Relaxed structures from a DFT study of gaseous Ge(SH)3; name: tris(sulfanyl)germanium

They can include metastable forms and fragments. An ion may have rearranged or come apart. Learned potentials proposed many of the starting structures.

The neutral form of Ge(SH)3 (1 Ge, 3 H and 3 S atoms, doublet), relaxed in ωB97X-D3(BJ):
7
pbc="F F F"
Ge 0.026 -0.4 0.064
S -0.251 0.085 -2.083
H 0.822 -0.619 -2.471
S -1.682 0.494 1.161
H -2.583 -0.33 0.606
S 1.861 0.644 0.743
H 1.806 0.127 1.979

The cation of Ge(SH)3 (1 Ge, 3 H and 3 S atoms, charge +1, singlet), relaxed in ωB97X-D3(BJ):
7
pbc="F F F"
Ge 0 0.005 -0.001
S -0.398 -0.321 -2.062
H 0.904 -0.313 -2.397
S -1.605 0.122 1.385
H -2.542 -0.089 0.443
S 2.003 0.221 0.673
H 1.639 0.376 1.959

The anion of Ge(SH)3 (1 Ge, 3 H and 3 S atoms, charge -1, singlet), relaxed in ωB97X-D3(BJ):
7
pbc="F F F"
Ge 0.717 -0.23 -1.122
S -0.396 -1.721 0.301
H -1.448 -1.882 -0.513
S -0.926 1.442 -1.055
H -1.247 1.3 0.237
S 2.118 0.486 0.601
H 1.182 0.606 1.551
